Relaxed structures from a DFT study of an O vacancy near the interface of amorphous Hf0.5Zr0.5O2 on amorphous SiO2

They can include metastable forms and reference structures, such as a clean host or a free molecule. Learned potentials proposed many of the starting structures, and made any amorphous part.

A reaction's end (HHf20O149Si35Zr20, charge +1), relaxed in r2SCAN:
225
Lattice="11 0 0 0 11 0 0 0 24.4819" pbc="T T T"
O 7.056 3.711 0.077
Hf 8.005 7.361 0.104
Si 7.994 2.382 0.185
Zr 3.264 10.754 0.268
O 0.738 8.672 0.456
O 1.174 3.296 0.567
O 7.029 1.271 0.948
Hf 4.292 7.582 0.933
O 9.307 2.804 1.081
Zr 10.6 4.683 1.157
O 6.211 7.988 1.203
O 1.547 0.26 1.317
Hf 10.771 10.279 1.25
O 9.037 8.74 1.364
O 8.669 5.887 1.494
Zr 7.272 10.108 1.471
O 3.965 0.866 1.906
O 9.083 0.168 2.002
O 3.361 9.243 1.954
Zr 2.228 2.14 2.087
O 0.613 5.949 2.329
O 4.22 3.341 2.489
O 3.408 6.695 2.519
Hf 5.683 1.938 2.724
O 0.244 1.673 3.03
O 7.388 3.015 2.995
O 0.218 9.111 2.958
O 5.843 10.796 2.951
Hf 9.275 1.938 3.102
O 9.8 4.175 3.233
Hf 7.851 5.002 3.189
Hf 1.676 7.675 3.308
O 7.535 9.112 3.283
O 1.742 3.642 3.443
Zr 9.345 8.258 3.398
O 5.919 5.468 3.649
Zr 3.712 10.473 3.565
Zr 3.904 4.999 3.664
O 2.573 1.061 3.988
O 8.33 6.645 4.33
O 8.197 0.627 4.367
Zr 0.352 5.05 4.384
O 10.929 7.162 4.496
O 2.727 8.795 4.609
O 5.359 1.694 4.671
O 2.175 6.035 4.683
Zr 6.717 10.093 4.861
Hf 1.135 2.059 5.014
O 9.997 2.396 5.219
O 9.225 9.11 5.319
O 4.714 10.178 5.278
O 3.902 3.903 5.402
O 7.6 4.413 5.447
O 6.165 8.176 5.519
O 0.3 0.222 5.624
O 4.441 6.339 5.648
Zr 6.5 6.204 5.715
O 1.266 3.917 5.877
Zr 9.233 0.4 6.082
O 10.158 5.346 6.104
Hf 4.166 8.392 6.238
Zr 9.823 7.37 6.307
Hf 4.452 2.182 6.378
Zr 9.024 3.671 6.606
Hf 2.775 5.206 6.632
O 2.427 1.633 6.682
O 7.324 10.659 6.741
O 8.031 6.779 7.105
O 8.404 1.851 7.212
O 0.501 8.139 7.172
Zr 0.93 10.192 7.182
O 2.831 9.667 7.448
O 4.878 0.555 7.608
O 5.933 2.871 7.641
O 3.272 6.993 7.656
O 9.898 10.391 7.791
O 3.434 3.732 7.997
O 1.248 5.597 8.032
O 5.127 8.774 8.014
O 0.066 3.064 8.142
O 5.83 5.779 8.137
Zr 6.795 0.947 8.249
Zr 1.883 2.287 8.62
O 8.808 4.267 8.564
O 1.014 0.449 8.745
Hf 1.659 7.504 8.822
Hf 7.803 6.078 9.01
Hf 4.04 10.338 9.062
Hf 5.148 4.035 9.243
Zr 10.86 4.706 9.27
O 9.798 6.584 9.268
Hf 4.89 7.351 9.413
O 3.408 1.314 9.61
O 8.428 1.174 9.714
O 0.445 8.994 9.71
O 6.073 10.517 9.717
O 3.187 8.483 9.777
Zr 10.178 10.838 9.781
O 6.921 7.628 9.868
O 3.955 5.637 10.146
O 5.933 2.302 10.202
O 6.884 4.661 10.24
O 1.382 3.618 10.448
O 1.111 6.321 10.508
Hf 8.001 2.967 10.612
O 9.088 9.325 10.734
O 9.798 3.849 10.989
Zr 10.431 7.7 10.989
O 10.951 1.06 11.114
Zr 7.073 9.38 11.093
Hf 4.375 1.705 11.411
O 5.109 8.358 11.365
O 3.874 10.639 11.398
Hf 2.622 5.151 11.561
O 8.946 6.648 11.942
Hf 0.152 2.767 11.983
Si 4.187 9.33 12.304
O 7.391 10.9 12.288
O 7.978 2.432 12.485
O 2.465 1.936 12.598
O 0.393 7.788 12.694
H 2.811 2.848 12.8
O 5.532 1.643 12.985
Si 7.093 1.23 13.149
O 1.093 4.335 13.123
O 3.51 5.95 13.128
O 7.256 8.188 13.076
O 2.94 8.699 13.114
Si 8.378 7.018 13.387
O 5.241 9.756 13.498
O 1.64 10.764 13.826
O 0.238 1.963 13.851
Si 1.682 1.327 14.021
O 7.697 5.807 14.206
Si 0.057 7.546 14.248
O 9.667 4.155 14.345
Si 6.195 8.698 14.254
O 9.45 7.732 14.381
Si 2.203 9.375 14.403
Si 4.341 6.081 14.506
Si 0.261 4.539 14.568
O 5.375 7.355 14.582
O 7.504 0.968 14.69
O 5.06 4.632 14.701
O 0.448 6.109 14.825
O 2.687 1.841 15.139
O 0.962 8.597 15.06
Si 8.396 4.736 15.214
O 7.122 9.424 15.363
O 3.267 9.628 15.57
O 7.216 3.774 15.807
Si 7.769 10.872 15.832
O 0.707 3.834 15.941
O 3.484 6.31 15.882
Si 5.598 3.882 16.04
O 4.929 2.418 16.297
O 9.34 10.918 16.266
O 9.106 5.44 16.48
Si 3.41 1.945 16.591
O 0.402 1.407 16.993
Si 3.431 9.977 17.133
O 7.04 0.256 17.216
Si 0.936 2.941 17.264
O 5.065 4.763 17.311
Si 4.187 6.14 17.346
O 3.194 0.552 17.359
Si 10.07 0.633 17.538
O 2.544 2.988 17.476
O 4.961 9.785 17.479
O 5.277 7.286 17.672
O 2.524 9.01 18.037
Si 8.939 5.691 18.063
Si 6.242 10.316 18.241
O 9.206 1.787 18.308
O 7.608 6.491 18.334
O 3.054 6.38 18.481
O 0.199 3.449 18.617
O 10.201 6.539 18.586
O 7.026 8.974 18.697
O 10.373 10.527 18.682
Si 6.449 7.463 18.768
O 8.744 4.302 18.851
Si 2.628 7.821 19.14
Si 9.711 3.069 19.172
O 5.922 0.185 19.553
O 1.203 7.648 19.812
Si 10.671 7.225 19.965
Si 9.867 10.181 20.189
O 5.952 7.067 20.263
O 3.679 8.311 20.288
O 9.846 8.575 20.333
O 8.386 10.746 20.496
Si 6.962 0.462 20.75
O 9.641 2.812 20.782
O 7.158 2.049 20.885
O 10.472 6.156 21.177
Si 4.73 7.509 21.231
O 10.886 10.894 21.238
Si 8.313 2.806 21.722
O 3.92 6.249 21.839
O 7.773 4.282 22.083
O 6.28 10.926 22.105
O 5.36 8.466 22.397
Si 0.41 0.325 22.696
O 0.979 1.862 22.704
Si 10.654 6.592 22.732
O 1.039 7.5 22.652
O 5.182 4.193 22.812
O 2.573 4.103 22.902
Si 3.862 5.118 23.012
O 1.711 10.274 23.028
Si 6.086 9.718 23.125
O 8.502 2.025 23.153
Si 6.68 4.612 23.243
O 9.412 7.459 23.235
Si 1.934 2.804 23.636
O 6.777 6.155 23.619
Si 1.586 8.665 23.592
O 10.775 5.368 23.801
O 10.406 0.016 23.896
O 7.473 9.342 23.887
O 3.16 8.604 23.99
O 3.05 1.805 24.273
O 3.916 5.9 24.424
O 5.233 10.269 24.413

A reaction's end (HHf20O149Si35Zr20, charge +1), relaxed in r2SCAN:
225
Lattice="11 0 0 0 11 0 0 0 24.4819" pbc="T T T"
O 7.056 3.692 0.101
Hf 8.014 7.346 0.134
Si 8.01 2.371 0.209
Zr 3.278 10.741 0.271
O 0.761 8.656 0.475
O 1.201 3.289 0.577
O 7.041 1.249 0.948
Hf 4.305 7.57 0.935
O 9.319 2.788 1.111
Zr 10.611 4.657 1.166
O 6.222 7.986 1.231
O 1.554 0.249 1.321
Hf 10.783 10.261 1.267
O 9.046 8.719 1.386
O 8.681 5.856 1.504
Zr 7.275 10.085 1.484
O 3.966 0.847 1.92
O 3.374 9.229 1.946
O 9.089 0.144 2.014
Zr 2.229 2.118 2.106
O 0.618 5.922 2.336
O 4.223 3.321 2.493
O 3.41 6.669 2.508
Hf 5.684 1.915 2.728
O 7.393 2.985 3.007
O 0.226 9.09 2.976
O 5.846 10.772 2.952
O 0.245 1.62 3.063
Hf 9.278 1.903 3.127
Hf 7.865 4.968 3.199
O 9.807 4.143 3.252
Hf 1.675 7.64 3.307
O 7.546 9.098 3.305
O 1.734 3.614 3.445
Zr 9.352 8.244 3.422
Zr 3.712 10.446 3.57
Zr 3.908 4.978 3.664
O 5.928 5.441 3.654
O 2.572 1.03 4.008
O 8.332 6.622 4.336
O 8.203 0.591 4.385
Zr 0.362 5.008 4.392
O 10.931 7.125 4.505
O 2.756 8.747 4.591
O 5.356 1.665 4.668
O 2.178 6.006 4.681
Zr 6.71 10.075 4.875
Hf 1.13 1.998 5.056
O 9.997 2.35 5.237
O 4.707 10.155 5.286
O 3.896 3.876 5.389
O 9.242 9.082 5.354
O 7.619 4.385 5.451
O 6.158 8.149 5.524
O 4.443 6.31 5.649
Zr 6.5 6.176 5.701
O 0.312 0.179 5.751
O 1.274 3.878 5.882
Zr 9.229 0.348 6.112
O 10.164 5.303 6.123
Hf 4.157 8.365 6.231
Zr 9.837 7.324 6.315
Hf 4.433 2.159 6.37
Zr 9.035 3.624 6.613
Hf 2.771 5.177 6.635
O 2.427 1.608 6.704
O 7.32 10.612 6.751
O 8.03 6.731 7.104
O 8.357 1.825 7.182
O 0.489 8.107 7.197
Zr 0.866 10.16 7.36
O 2.801 9.662 7.466
O 4.885 0.518 7.583
O 5.912 2.862 7.618
O 3.261 6.979 7.642
O 9.848 10.435 7.891
O 3.444 3.713 7.978
O 1.243 5.573 8.039
O 5.112 8.739 8.021
O 0.014 3.02 8.101
O 5.818 5.725 8.14
Zr 6.777 0.937 8.246
Zr 1.871 2.278 8.645
O 8.723 4.157 8.627
Hf 1.669 7.448 8.84
O 0.984 0.458 8.933
Hf 7.793 6.055 9.001
Hf 4.049 10.31 9.033
Hf 5.129 3.995 9.224
Zr 10.877 4.62 9.294
O 9.798 6.507 9.271
Hf 4.864 7.297 9.417
O 3.465 1.327 9.581
O 8.425 1.2 9.673
O 0.455 8.961 9.671
O 6.088 10.487 9.713
O 6.927 7.606 9.842
O 3.19 8.451 9.786
Zr 10.133 10.93 9.897
O 6.001 2.296 10.138
O 3.87 5.612 10.119
O 1.531 3.646 10.209
O 6.835 4.695 10.28
Hf 8.019 3.037 10.452
O 1.123 6.281 10.578
O 9.078 9.305 10.705
Zr 10.408 7.697 10.948
H 4.032 3.551 10.986
O 9.818 3.871 10.985
Zr 7.06 9.337 11.073
O 10.64 1.186 11.33
O 5.12 8.278 11.349
O 3.909 10.576 11.339
Hf 4.316 1.615 11.452
Hf 2.462 4.972 11.498
O 8.979 6.646 11.993
O 7.496 10.884 12.223
Si 4.18 9.26 12.252
O 2.685 2.092 12.464
O 8.218 2.382 12.476
Hf 10.337 2.658 12.574
O 0.36 7.934 12.633
O 5.681 1.693 12.882
Si 7.193 1.196 13.082
O 0.819 4.247 13.062
O 3.407 5.756 13.092
O 7.261 8.183 13.081
O 2.956 8.633 13.092
Si 8.416 7.063 13.423
O 5.248 9.74 13.42
Si 2.01 1.51 13.83
O 0.43 1.759 13.931
O 2.255 10.923 13.916
Si 0.076 7.696 14.192
Si 6.141 8.651 14.219
O 7.765 5.847 14.27
O 9.653 4.078 14.382
Si 4.282 5.996 14.429
O 5.308 7.29 14.433
O 9.469 7.84 14.392
Si 2.37 9.412 14.412
O 7.571 0.925 14.63
Si 0.264 4.634 14.566
O 5.083 4.599 14.688
O 0.441 6.215 14.727
O 2.802 2.246 15.016
O 0.976 8.794 14.954
Si 8.392 4.737 15.27
O 7.017 9.395 15.363
O 3.417 9.314 15.639
O 7.213 3.784 15.846
O 3.442 6.266 15.808
Si 7.671 10.847 15.827
O 0.709 3.946 15.944
Si 5.587 3.902 16.069
O 4.936 2.453 16.409
O 9.204 10.889 16.372
Si 3.374 2.017 16.5
O 9.175 5.394 16.509
O 0.268 1.48 16.947
O 3.046 0.516 16.973
O 6.802 0.299 17.101
Si 3.348 9.95 17.129
Si 0.879 2.976 17.237
O 5.068 4.845 17.298
Si 4.176 6.214 17.264
O 2.478 2.932 17.501
O 5.266 7.39 17.501
Si 9.994 0.672 17.567
O 4.745 9.883 17.858
O 2.354 9.069 18.047
Si 8.905 5.718 18.074
O 7.568 6.55 18.192
Si 6.172 10.403 18.276
O 9.123 1.818 18.351
O 3.068 6.473 18.414
O 0.124 3.505 18.575
O 10.145 6.574 18.616
Si 6.418 7.544 18.634
O 7.018 9.053 18.591
O 10.382 10.593 18.711
O 8.672 4.351 18.893
Si 2.579 7.867 19.124
Si 9.66 3.115 19.181
O 6.015 0.293 19.59
O 1.192 7.587 19.833
Si 10.65 7.232 19.995
O 5.902 7.136 20.12
Si 9.902 10.213 20.217
O 3.624 8.345 20.283
O 9.866 8.606 20.351
O 8.432 10.777 20.56
Si 7.023 0.515 20.811
O 9.669 2.87 20.795
O 7.201 2.1 20.953
O 10.44 6.16 21.199
Si 4.723 7.537 21.166
O 10.94 10.905 21.254
Si 8.366 2.855 21.769
O 3.97 6.249 21.798
O 7.824 4.326 22.143
O 6.319 10.954 22.142
O 5.392 8.484 22.324
Si 0.437 0.323 22.723
O 1 1.86 22.728
O 1.039 7.489 22.665
O 5.208 4.193 22.804
Si 10.654 6.581 22.754
O 2.602 4.098 22.896
Si 3.888 5.126 22.983
Si 6.104 9.709 23.116
O 1.731 10.265 23.052
O 8.563 2.051 23.183
Si 6.692 4.614 23.277
O 9.419 7.448 23.267
Si 1.967 2.804 23.647
Si 1.601 8.648 23.605
O 6.76 6.154 23.668
O 10.784 5.348 23.811
O 7.478 9.316 23.895
O 10.422 10.999 23.909
O 3.179 8.584 23.984
O 3.077 1.795 24.28
O 3.927 5.909 24.394
O 5.237 10.239 24.404

A reaction's end (HHf20O149Si35Zr20, charge +1), relaxed in r2SCAN:
225
Lattice="11 0 0 0 11 0 0 0 24.4819" pbc="T T T"
O 7.023 3.656 0.111
Si 7.986 2.338 0.21
Hf 8.018 7.316 0.155
Zr 3.287 10.725 0.23
O 0.729 8.658 0.482
O 1.197 3.248 0.572
O 7.016 1.216 0.948
Hf 4.306 7.563 0.915
O 9.302 2.747 1.106
Zr 10.601 4.614 1.155
O 1.577 0.214 1.289
O 6.226 7.97 1.255
Hf 10.784 10.269 1.314
O 9.031 8.674 1.423
O 8.689 5.799 1.494
Zr 7.261 10.038 1.503
O 3.97 0.822 1.889
O 3.38 9.201 1.914
O 9.047 0.103 2.02
Zr 2.221 2.063 2.084
O 0.632 5.848 2.332
O 4.205 3.297 2.5
O 3.415 6.649 2.487
Hf 5.674 1.884 2.701
O 5.831 10.742 2.945
O 0.205 1.462 3.036
O 7.378 2.957 2.996
O 0.232 9.052 2.993
Hf 9.261 1.856 3.133
O 9.803 4.089 3.249
Hf 7.877 4.929 3.197
Hf 1.661 7.575 3.304
O 1.639 3.486 3.45
O 7.553 9.098 3.362
Zr 9.353 8.231 3.463
Zr 3.702 10.389 3.544
Zr 3.96 4.983 3.647
O 5.947 5.451 3.627
O 2.556 0.962 3.955
O 8.335 6.596 4.333
O 8.221 0.56 4.416
Zr 0.372 4.915 4.397
O 10.931 7.046 4.5
O 2.762 8.683 4.568
O 5.418 1.625 4.661
O 2.187 5.925 4.653
Zr 6.676 10.101 4.894
Hf 1.132 1.913 5.03
O 10.015 2.315 5.227
O 4.671 10.144 5.283
O 3.955 3.865 5.363
O 7.609 4.357 5.433
O 9.328 9.038 5.409
O 6.154 8.157 5.539
O 4.447 6.308 5.619
Zr 6.506 6.187 5.684
O 0.351 0.132 5.867
O 1.318 3.788 5.892
Zr 9.268 0.281 6.134
O 10.188 5.216 6.141
Hf 4.145 8.358 6.245
Zr 9.87 7.24 6.332
Hf 4.53 2.167 6.36
O 2.522 1.575 6.613
Zr 9.001 3.574 6.606
Hf 2.804 5.143 6.606
O 7.333 10.583 6.758
O 8.034 6.693 7.075
O 8.413 1.767 7.203
O 0.541 7.95 7.215
O 2.807 9.689 7.455
Zr 0.831 9.991 7.463
O 4.917 0.515 7.587
O 5.981 2.841 7.635
O 3.261 6.938 7.629
O 3.484 3.681 7.939
O 5.105 8.727 8.033
O 9.819 10.409 7.972
O -0.001 2.96 8.139
O 1.303 5.417 8.063
O 5.805 5.77 8.145
Zr 6.804 0.917 8.256
Zr 1.904 2.224 8.434
O 8.717 4.141 8.631
O 0.996 0.436 8.928
Hf 1.719 7.298 8.921
Hf 7.758 6.046 8.977
Hf 4.056 10.311 9.037
O 9.78 6.495 9.198
Hf 5.082 3.989 9.287
Zr 10.83 4.617 9.281
Hf 4.88 7.288 9.436
O 3.423 1.335 9.534
O 0.507 8.871 9.606
O 8.448 1.229 9.714
O 6.133 10.479 9.693
O 6.963 7.616 9.847
O 3.198 8.424 9.783
Zr 10.146 0.033 9.923
O 3.844 5.598 10.141
O 5.997 2.288 10.166
O 1.425 3.429 10.308
O 6.817 4.707 10.284
Hf 7.999 3.069 10.472
O 1.055 6.129 10.534
O 9.159 9.371 10.741
H 1.023 2.645 10.761
Zr 10.421 7.659 10.902
O 9.789 3.912 11.021
Zr 7.115 9.357 11.054
O 10.748 1.389 11.293
O 5.151 8.342 11.333
O 3.915 10.638 11.284
Hf 4.316 1.758 11.394
Hf 2.668 4.713 11.606
O 8.941 6.683 11.957
Si 4.197 9.336 12.212
O 7.458 10.92 12.229
O 2.687 2.391 12.469
O 8.175 2.411 12.501
O 0.392 7.864 12.574
Hf 10.264 2.748 12.67
O 5.628 1.74 12.888
O 2.946 8.715 13.024
Si 7.13 1.224 13.092
O 0.77 4.267 13.134
O 3.465 5.718 13.119
O 7.248 8.226 13.077
Si 8.405 7.102 13.398
O 5.23 9.789 13.424
O 2.344 0.057 13.787
Si 2.024 1.642 13.799
O 0.43 1.776 13.915
Si 0.089 7.742 14.139
Si 6.129 8.702 14.213
O 7.759 5.895 14.27
O 9.481 7.885 14.331
Si 2.356 9.535 14.312
O 9.633 4.133 14.432
O 5.302 7.34 14.45
Si 4.31 6.024 14.463
O 7.523 0.967 14.642
Si 0.251 4.71 14.623
O 5.121 4.641 14.742
O 0.452 6.293 14.774
O 0.934 8.942 14.814
O 2.79 2.327 15.03
Si 8.37 4.805 15.301
O 7.009 9.439 15.364
O 3.345 9.391 15.581
O 3.447 6.287 15.829
Si 7.669 10.886 15.833
O 7.22 3.84 15.912
O 0.684 4.007 15.997
Si 5.589 3.93 16.123
O 9.216 10.939 16.345
O 4.932 2.475 16.429
Si 3.362 2.061 16.511
O 9.17 5.48 16.516
O 3.015 0.56 16.969
O 0.267 1.521 16.961
O 6.85 0.328 17.144
Si 3.327 9.99 17.082
Si 0.873 3.015 17.272
Si 4.154 6.226 17.297
O 5.039 4.853 17.352
O 2.475 2.975 17.52
O 5.249 7.395 17.539
Si 9.986 0.708 17.564
O 4.765 9.913 17.723
O 2.374 9.102 18.036
Si 8.915 5.766 18.09
O 7.577 6.593 18.219
O 9.112 1.856 18.341
Si 6.15 10.421 18.27
O 3.029 6.497 18.427
O 0.125 3.522 18.621
O 10.168 6.609 18.619
O 6.973 9.071 18.633
Si 6.404 7.554 18.666
O 10.358 10.622 18.71
O 8.679 4.39 18.892
Si 2.574 7.909 19.128
Si 9.645 3.141 19.192
O 5.934 0.293 19.593
O 1.183 7.674 19.851
Si 10.65 7.27 20.005
O 5.896 7.113 20.144
Si 9.858 10.232 20.21
O 3.64 8.363 20.278
O 9.828 8.625 20.35
O 8.379 10.795 20.513
Si 6.966 0.511 20.801
O 9.62 2.873 20.8
O 7.144 2.097 20.96
O 10.446 6.173 21.188
Si 4.71 7.524 21.175
O 10.867 10.916 21.278
Si 8.319 2.843 21.774
O 3.935 6.239 21.785
O 6.302 10.918 22.139
O 7.791 4.316 22.162
O 5.385 8.448 22.346
Si 0.399 0.314 22.74
O 0.973 1.847 22.723
O 1.028 7.466 22.684
O 5.179 4.188 22.809
Si 10.65 6.551 22.756
O 2.575 4.084 22.883
Si 3.856 5.118 22.974
O 1.694 10.249 23.037
Si 6.114 9.675 23.121
O 8.525 2.025 23.178
Si 6.661 4.597 23.3
O 9.406 7.405 23.274
Si 1.954 2.783 23.631
Si 1.571 8.642 23.614
O 6.73 6.131 23.715
O 10.78 5.305 23.797
O 7.487 9.283 23.897
O 10.41 0.002 23.953
O 3.157 8.581 23.969
O 3.077 1.772 24.239
O 3.889 5.904 24.381
O 5.245 10.194 24.412

A reaction's end (HHf20O149Si35Zr20, charge +1), relaxed in r2SCAN:
225
Lattice="11 0 0 0 11 0 0 0 24.4819" pbc="T T T"
O 7.05 3.724 0.086
Hf 8.012 7.366 0.127
Si 8.003 2.404 0.198
Zr 3.27 10.758 0.259
O 0.76 8.682 0.464
O 1.193 3.306 0.566
O 7.035 1.285 0.946
Hf 4.307 7.589 0.935
O 9.312 2.827 1.099
Zr 10.615 4.68 1.171
O 6.223 7.994 1.224
O 1.562 0.267 1.315
Hf 10.781 10.286 1.252
O 9.054 8.757 1.362
O 8.682 5.913 1.534
Zr 7.285 10.113 1.472
O 3.98 0.869 1.897
O 9.094 0.184 1.995
O 3.36 9.241 1.951
Zr 2.246 2.147 2.081
O 0.634 5.95 2.331
O 4.237 3.345 2.491
O 3.428 6.695 2.522
Hf 5.7 1.94 2.705
O 5.858 10.793 2.942
O 0.259 1.677 3.025
O 7.402 3.016 3.005
O 0.225 9.109 2.958
Hf 9.287 1.94 3.112
O 9.816 4.178 3.248
Hf 7.865 5.001 3.223
Hf 1.682 7.672 3.296
O 7.555 9.11 3.279
O 1.762 3.643 3.443
Zr 9.356 8.241 3.387
Zr 3.725 10.476 3.549
Zr 3.916 5.001 3.674
O 5.931 5.466 3.676
O 2.588 1.06 3.978
O 8.214 0.616 4.367
Zr 0.374 5.048 4.394
O 8.345 6.644 4.366
O 10.943 7.154 4.491
O 2.726 8.799 4.603
O 5.381 1.678 4.654
O 2.191 6.035 4.688
Zr 6.731 10.082 4.857
Hf 1.147 2.051 5.006
O 10.01 2.38 5.216
O 9.244 9.099 5.306
O 4.723 10.167 5.263
O 3.926 3.902 5.418
O 7.617 4.407 5.459
O 6.17 8.159 5.498
O 0.322 0.214 5.628
Zr 6.507 6.194 5.746
O 4.438 6.341 5.664
O 1.289 3.906 5.878
Zr 9.245 0.378 6.081
O 10.172 5.334 6.106
Hf 4.158 8.392 6.205
Zr 9.826 7.357 6.298
Hf 4.488 2.167 6.352
Zr 9.047 3.647 6.613
O 2.464 1.641 6.66
Hf 2.791 5.191 6.652
O 7.333 10.646 6.729
O 8.052 6.76 7.131
O 8.428 1.825 7.223
O 0.527 8.083 7.176
Zr 0.933 10.142 7.165
O 2.841 9.647 7.432
O 4.889 0.557 7.603
O 5.954 2.855 7.624
O 3.332 6.94 7.732
O 9.898 10.305 7.762
O 5.157 8.805 7.942
O 3.448 3.759 8.041
O 0.056 3.04 8.098
O 1.259 5.568 8.053
O 5.841 5.768 8.152
Zr 6.808 0.932 8.265
Zr 1.885 2.265 8.572
O 8.809 4.235 8.566
O 0.993 0.427 8.71
Hf 1.677 7.471 8.851
Hf 7.807 6.028 9.028
Hf 4.049 10.361 9.059
Hf 5.173 3.918 9.27
Zr 10.855 4.636 9.286
O 9.815 6.51 9.332
Hf 4.952 7.405 9.303
O 3.381 1.301 9.586
O 8.447 1.113 9.721
O 0.446 8.933 9.719
O 6.095 10.453 9.671
O 6.952 7.619 9.838
O 3.221 8.487 9.751
Zr 10.163 10.768 9.759
O 5.953 2.217 10.164
O 6.885 4.615 10.27
O 1.37 3.54 10.412
O 4.143 5.713 10.411
O 1.203 6.249 10.537
Hf 7.997 2.901 10.65
O 9.094 9.278 10.764
O 9.831 3.717 10.988
Zr 10.418 7.653 11.006
O 10.921 0.913 11.14
Zr 7.073 9.374 11.098
H 4.705 5.754 11.211
O 5.137 8.329 11.341
O 3.911 10.623 11.328
Hf 4.189 1.759 11.463
Hf 2.443 4.964 11.681
Hf 0.22 2.603 11.992
O 8.926 6.634 11.982
Si 4.187 9.312 12.245
O 7.324 10.916 12.265
O 2.393 2.028 12.433
O 7.898 2.432 12.525
O 0.42 7.704 12.675
O 5.435 1.654 12.964
Si 6.988 1.226 13.145
O 0.99 4.363 13.118
O 3.507 5.825 13.118
O 7.256 8.209 13.103
O 2.931 8.685 13.051
Si 8.382 7.046 13.427
O 5.208 9.743 13.469
Si 1.884 1.467 13.921
O 0.331 1.87 13.852
O 2.095 10.896 14.005
Si 0.082 7.585 14.24
Si 6.14 8.678 14.247
O 7.699 5.857 14.277
O 9.642 4.171 14.388
O 9.476 7.788 14.375
Si 2.334 9.371 14.412
Si 4.329 6.02 14.499
O 5.334 7.311 14.502
Si 0.223 4.582 14.597
O 7.376 0.941 14.685
O 5.093 4.604 14.732
O 0.452 6.154 14.863
O 2.793 2.215 15
O 0.963 8.723 14.957
Si 8.389 4.763 15.266
O 7.005 9.404 15.405
O 3.398 9.283 15.624
O 7.227 3.795 15.877
O 0.695 3.853 15.947
O 3.463 6.266 15.862
Si 7.628 10.873 15.855
Si 5.609 3.892 16.101
O 9.186 10.931 16.326
O 4.946 2.435 16.389
Si 3.392 1.994 16.488
O 9.121 5.465 16.518
O 3.071 0.492 16.951
O 0.298 1.417 16.972
Si 3.356 9.923 17.11
O 6.831 0.293 17.188
Si 0.893 2.923 17.253
O 5.063 4.806 17.344
Si 4.189 6.186 17.323
O 2.498 2.9 17.495
Si 9.979 0.653 17.553
O 5.293 7.346 17.561
O 4.763 9.845 17.816
O 2.362 9.06 18.044
Si 8.921 5.724 18.094
O 9.135 1.81 18.348
O 7.595 6.545 18.329
Si 6.159 10.378 18.317
O 3.074 6.466 18.462
O 0.162 3.456 18.601
O 10.181 6.568 18.618
Si 6.423 7.525 18.709
O 7.004 9.039 18.665
O 10.318 10.551 18.693
O 8.716 4.34 18.888
Si 2.58 7.876 19.141
Si 9.682 3.096 19.183
O 5.952 0.258 19.635
O 1.192 7.618 19.856
Si 10.653 7.237 20
O 5.885 7.122 20.187
Si 9.865 10.203 20.213
O 3.624 8.375 20.294
O 9.847 8.597 20.366
O 8.398 10.769 20.574
Si 6.992 0.516 20.823
O 9.666 2.854 20.799
O 7.187 2.103 20.935
O 10.445 6.162 21.204
Si 4.699 7.561 21.199
O 10.916 10.913 21.234
Si 8.352 2.857 21.754
O 3.923 6.289 21.831
O 7.81 4.332 22.119
O 6.302 10.992 22.179
O 5.371 8.514 22.35
Si 0.429 0.335 22.697
O 0.999 1.871 22.707
O 1.043 7.494 22.668
O 5.196 4.226 22.793
Si 10.652 6.595 22.754
O 2.589 4.119 22.896
Si 3.872 5.148 22.995
O 1.726 10.277 23.029
Si 6.094 9.733 23.134
O 8.545 2.064 23.176
Si 6.686 4.638 23.255
O 9.421 7.47 23.264
Si 1.954 2.819 23.633
O 6.768 6.178 23.645
Si 1.599 8.665 23.594
O 10.771 5.366 23.818
O 10.424 0.021 23.894
O 7.477 9.338 23.893
O 3.176 8.606 23.983
O 3.068 1.816 24.271
O 3.923 5.917 24.415
O 5.239 10.25 24.437
